Relaxed crystal structures

Hg2(BF4)F (Imm2), relaxed in rev-vdW-DF2:
{"group": "Imm2", "cell": {"a": 5.697, "b": 6.354, "c": 7.497}, "sites": [["Hg", "4d", 0, 0.2, 0], ["B", "2a", 0, 0, 0.4629], ["F", "2b", 0, 0.5, 0.1391], ["F", "4c", 0.2027, 0, 0.3496], ["F", "4d", 0, 0.183, 0.5675]]}

Ba3HgTe2F4 (I-4m2), relaxed in rev-vdW-DF2:
{"group": "I-4m2", "cell": {"a": 4.476, "c": 25.624}, "sites": [["Hg", "2a", 0, 0, 0], ["Te", "4f", 0, 0.5, 0.0696], ["Ba", "4f", 0, 0.5, 0.8659], ["Ba", "2c", 0, 0.5, 0.25], ["F", "4e", 0, 0, 0.1905], ["F", "4e", 0, 0, 0.3075]]}

Ba2HgTeF4 (P3m1), relaxed in rev-vdW-DF2:
{"group": "P3m1", "cell": {"a": 4.479, "c": 11.389}, "sites": [["Ba", "1a", 0, 0, 0], ["F", "1b", "1/3", "2/3", 0.0832], ["F", "1c", "2/3", "1/3", 0.9437], ["Ba", "1b", "1/3", "2/3", 0.3049], ["F", "1a", 0, 0, 0.234], ["F", "1c", "2/3", "1/3", 0.3734], ["Hg", "1c", "2/3", "1/3", 0.595], ["Te", "1a", 0, 0, 0.6684]]}

HgSbF3 (R3m), relaxed in rev-vdW-DF2:
{"group": "R3m", "cell": {"a": 6.896, "c": 7.968}, "sites": [["Sb", "3a", 0, 0, 0], ["Hg", "3a", 0, 0, 0.4848], ["F", "9b", 0.1341, 0.8659, 0.8555]]}

CsPbHgF3 (P4mm), relaxed in r2SCAN:
{"group": "P4mm", "cell": {"a": 4.666, "c": 13.85}, "sites": [["F", "1a", 0, 0, 0], ["Cs", "1b", 0.5, 0.5, -0.0107], ["Pb", "1a", 0, 0, 0.1622], ["F", "2c", 0.5, 0, 0.1324], ["F", "1a", 0, 0, 0.3686], ["Cs", "1b", 0.5, 0.5, 0.3515], ["Pb", "1a", 0, 0, 0.528], ["F", "2c", 0.5, 0, 0.4929], ["Hg", "1b", 0.5, 0.5, 0.6928], ["Hg", "1a", 0, 0, 0.7911]]}

Cs4HgTeF4 (P3m1), relaxed in rev-vdW-DF2:
{"group": "P3m1", "cell": {"a": 4.554, "c": 16.681}, "sites": [["F", "1a", 0, 0, 0], ["Hg", "1a", 0, 0, 0.1378], ["Te", "1b", "1/3", "2/3", 0.1934], ["Cs", "1c", "2/3", "1/3", 0.3678], ["F", "1a", 0, 0, 0.445], ["Cs", "1b", "1/3", "2/3", 0.5567], ["F", "1c", "2/3", "1/3", 0.633], ["Cs", "1a", 0, 0, 0.7444], ["F", "1b", "1/3", "2/3", 0.8207], ["Cs", "1c", "2/3", "1/3", 0.9328]]}

Cs4HgTeF4 (P3m1), relaxed in rev-vdW-DF2:
{"group": "P3m1", "cell": {"a": 4.484, "c": 33.884}, "sites": [["F", "1a", 0, 0, 0], ["Hg", "1a", 0, 0, 0.067], ["Te", "1b", "1/3", "2/3", 0.0953], ["Hg", "1b", "1/3", "2/3", 0.1792], ["Te", "1c", "2/3", "1/3", 0.2126], ["Cs", "1a", 0, 0, 0.2962], ["F", "1b", "1/3", "2/3", 0.3393], ["Cs", "1c", "2/3", "1/3", 0.3914], ["F", "1a", 0, 0, 0.4344], ["Cs", "1b", "1/3", "2/3", 0.4863], ["F", "1c", "2/3", "1/3", 0.5294], ["Cs", "1a", 0, 0, 0.5813], ["F", "1b", "1/3", "2/3", 0.6244], ["Cs", "1c", "2/3", "1/3", 0.6762], ["F", "1a", 0, 0, 0.7193], ["Cs", "1b", "1/3", "2/3", 0.7712], ["F", "1c", "2/3", "1/3", 0.8142], ["Cs", "1a", 0, 0, 0.8661], ["F", "1b", "1/3", "2/3", 0.9091], ["Cs", "1c", "2/3", "1/3", 0.9613]]}

Cs4HgTeF4 (P3m1), relaxed in rev-vdW-DF2:
{"group": "P3m1", "cell": {"a": 4.46, "c": 51.039}, "sites": [["F", "1a", 0, 0, 0], ["Hg", "1a", 0, 0, 0.0442], ["Te", "1b", "1/3", "2/3", 0.0637], ["Hg", "1b", "1/3", "2/3", 0.1193], ["Te", "1c", "2/3", "1/3", 0.1408], ["Hg", "1c", "2/3", "1/3", 0.1963], ["Te", "1a", 0, 0, 0.2191], ["Cs", "1b", "1/3", "2/3", 0.2743], ["F", "1c", "2/3", "1/3", 0.3041], ["Cs", "1a", 0, 0, 0.338], ["F", "1b", "1/3", "2/3", 0.3678], ["Cs", "1c", "2/3", "1/3", 0.4015], ["F", "1a", 0, 0, 0.4313], ["Cs", "1b", "1/3", "2/3", 0.465], ["F", "1c", "2/3", "1/3", 0.4948], ["Cs", "1a", 0, 0, 0.5285], ["F", "1b", "1/3", "2/3", 0.5583], ["Cs", "1c", "2/3", "1/3", 0.592], ["F", "1a", 0, 0, 0.6218], ["Cs", "1b", "1/3", "2/3", 0.6555], ["F", "1c", "2/3", "1/3", 0.6852], ["Cs", "1a", 0, 0, 0.7189], ["F", "1b", "1/3", "2/3", 0.7487], ["Cs", "1c", "2/3", "1/3", 0.7824], ["F", "1a", 0, 0, 0.8122], ["Cs", "1b", "1/3", "2/3", 0.8459], ["F", "1c", "2/3", "1/3", 0.8757], ["Cs", "1a", 0, 0, 0.9094], ["F", "1b", "1/3", "2/3", 0.9392], ["Cs", "1c", "2/3", "1/3", 0.9731]]}

Cs11Hg4Te4F11 (R3m), relaxed in rev-vdW-DF2:
{"group": "R3m", "cell": {"a": 4.494, "c": 153.67}, "sites": [["F", "3a", 0, 0, 0], ["Hg", "3a", 0, 0, 0.0147], ["Te", "3a", 0, 0, 0.3543], ["Hg", "3a", 0, 0, 0.3729], ["Te", "3a", 0, 0, 0.0465], ["Hg", "3a", 0, 0, 0.0651], ["Te", "3a", 0, 0, 0.4054], ["Hg", "3a", 0, 0, 0.4239], ["Te", "3a", 0, 0, 0.0979], ["Cs", "3a", 0, 0, 0.7829], ["F", "3a", 0, 0, 0.4592], ["Cs", "3a", 0, 0, 0.1371], ["F", "3a", 0, 0, 0.8135], ["Cs", "3a", 0, 0, 0.4912], ["F", "3a", 0, 0, 0.1676], ["Cs", "3a", 0, 0, 0.8454], ["F", "3a", 0, 0, 0.5218], ["Cs", "3a", 0, 0, 0.1996], ["F", "3a", 0, 0, 0.876], ["Cs", "3a", 0, 0, 0.5538], ["F", "3a", 0, 0, 0.2302], ["Cs", "3a", 0, 0, 0.908], ["F", "3a", 0, 0, 0.5843], ["Cs", "3a", 0, 0, 0.2621], ["F", "3a", 0, 0, 0.9385], ["Cs", "3a", 0, 0, 0.6163], ["F", "3a", 0, 0, 0.2926], ["Cs", "3a", 0, 0, 0.9704], ["F", "3a", 0, 0, 0.6467], ["Cs", "3a", 0, 0, 0.3246]]}

Cs4HgTeF4 (P3m1), relaxed in r2SCAN:
{"group": "P3m1", "cell": {"a": 4.466, "c": 51.075}, "sites": [["F", "1a", 0, 0, 0], ["Hg", "1a", 0, 0, 0.0438], ["Te", "1b", "1/3", "2/3", 0.0625], ["Hg", "1b", "1/3", "2/3", 0.1181], ["Te", "1c", "2/3", "1/3", 0.139], ["Hg", "1c", "2/3", "1/3", 0.1943], ["Te", "1a", 0, 0, 0.2166], ["Cs", "1b", "1/3", "2/3", 0.2728], ["F", "1c", "2/3", "1/3", 0.3027], ["Cs", "1a", 0, 0, 0.3367], ["F", "1b", "1/3", "2/3", 0.3665], ["Cs", "1c", "2/3", "1/3", 0.4004], ["F", "1a", 0, 0, 0.4301], ["Cs", "1b", "1/3", "2/3", 0.464], ["F", "1c", "2/3", "1/3", 0.4938], ["Cs", "1a", 0, 0, 0.5276], ["F", "1b", "1/3", "2/3", 0.5574], ["Cs", "1c", "2/3", "1/3", 0.5912], ["F", "1a", 0, 0, 0.6209], ["Cs", "1b", "1/3", "2/3", 0.6547], ["F", "1c", "2/3", "1/3", 0.6844], ["Cs", "1a", 0, 0, 0.7183], ["F", "1b", "1/3", "2/3", 0.748], ["Cs", "1c", "2/3", "1/3", 0.7818], ["F", "1a", 0, 0, 0.8116], ["Cs", "1b", "1/3", "2/3", 0.8454], ["F", "1c", "2/3", "1/3", 0.8751], ["Cs", "1a", 0, 0, 0.9089], ["F", "1b", "1/3", "2/3", 0.9387], ["Cs", "1c", "2/3", "1/3", 0.9727]]}

Cs4HgTeF4 (P3m1), relaxed in rev-vdW-DF2:
{"group": "P3m1", "cell": {"a": 4.444, "c": 68.223}, "sites": [["F", "1a", 0, 0, 0], ["Hg", "1a", 0, 0, 0.0329], ["Te", "1b", "1/3", "2/3", 0.0479], ["Hg", "1b", "1/3", "2/3", 0.0893], ["Te", "1c", "2/3", "1/3", 0.1059], ["Hg", "1c", "2/3", "1/3", 0.1473], ["Te", "1a", 0, 0, 0.1638], ["Hg", "1a", 0, 0, 0.2051], ["Te", "1b", "1/3", "2/3", 0.2225], ["Cs", "1c", "2/3", "1/3", 0.2637], ["F", "1a", 0, 0, 0.2865], ["Cs", "1b", "1/3", "2/3", 0.3115], ["F", "1c", "2/3", "1/3", 0.3342], ["Cs", "1a", 0, 0, 0.3592], ["F", "1b", "1/3", "2/3", 0.382], ["Cs", "1c", "2/3", "1/3", 0.4069], ["F", "1a", 0, 0, 0.4297], ["Cs", "1b", "1/3", "2/3", 0.4547], ["F", "1c", "2/3", "1/3", 0.4774], ["Cs", "1a", 0, 0, 0.5024], ["F", "1b", "1/3", "2/3", 0.5252], ["Cs", "1c", "2/3", "1/3", 0.5501], ["F", "1a", 0, 0, 0.5729], ["Cs", "1b", "1/3", "2/3", 0.5978], ["F", "1c", "2/3", "1/3", 0.6206], ["Cs", "1a", 0, 0, 0.6455], ["F", "1b", "1/3", "2/3", 0.6683], ["Cs", "1c", "2/3", "1/3", 0.6932], ["F", "1a", 0, 0, 0.716], ["Cs", "1b", "1/3", "2/3", 0.7409], ["F", "1c", "2/3", "1/3", 0.7637], ["Cs", "1a", 0, 0, 0.7886], ["F", "1b", "1/3", "2/3", 0.8114], ["Cs", "1c", "2/3", "1/3", 0.8363], ["F", "1a", 0, 0, 0.8591], ["Cs", "1b", "1/3", "2/3", 0.884], ["F", "1c", "2/3", "1/3", 0.9067], ["Cs", "1a", 0, 0, 0.9316], ["F", "1b", "1/3", "2/3", 0.9544], ["Cs", "1c", "2/3", "1/3", 0.9794]]}

Cs4HgTeF4 (P-1), relaxed in rev-vdW-DF2:
{"group": "P-1", "cell": {"a": 8.178, "b": 7.644, "c": 11.102, "alpha": 113.83, "beta": 88.55, "gamma": 72.99}, "sites": [["Hg", "1a", 0, 0, 0], ["Hg", "1d", 0.5, 0, 0], ["Te", "2i", 0.2057, 0.1688, 0.9339], ["Cs", "2i", 0.9088, 0.3639, 0.7381], ["Cs", "2i", 0.3891, 0.4782, 0.8214], ["Cs", "2i", 0.7897, 0.8272, 0.6252], ["Cs", "2i", 0.3187, 0.7688, 0.5701], ["F", "2i", 0.7062, 0.2112, 0.8976], ["F", "2i", 0.1235, 0.5524, 0.6586], ["F", "2i", 0.6016, 0.5946, 0.6879], ["F", "1b", 0, 0, 0.5], ["F", "1f", 0.5, 0, 0.5]]}
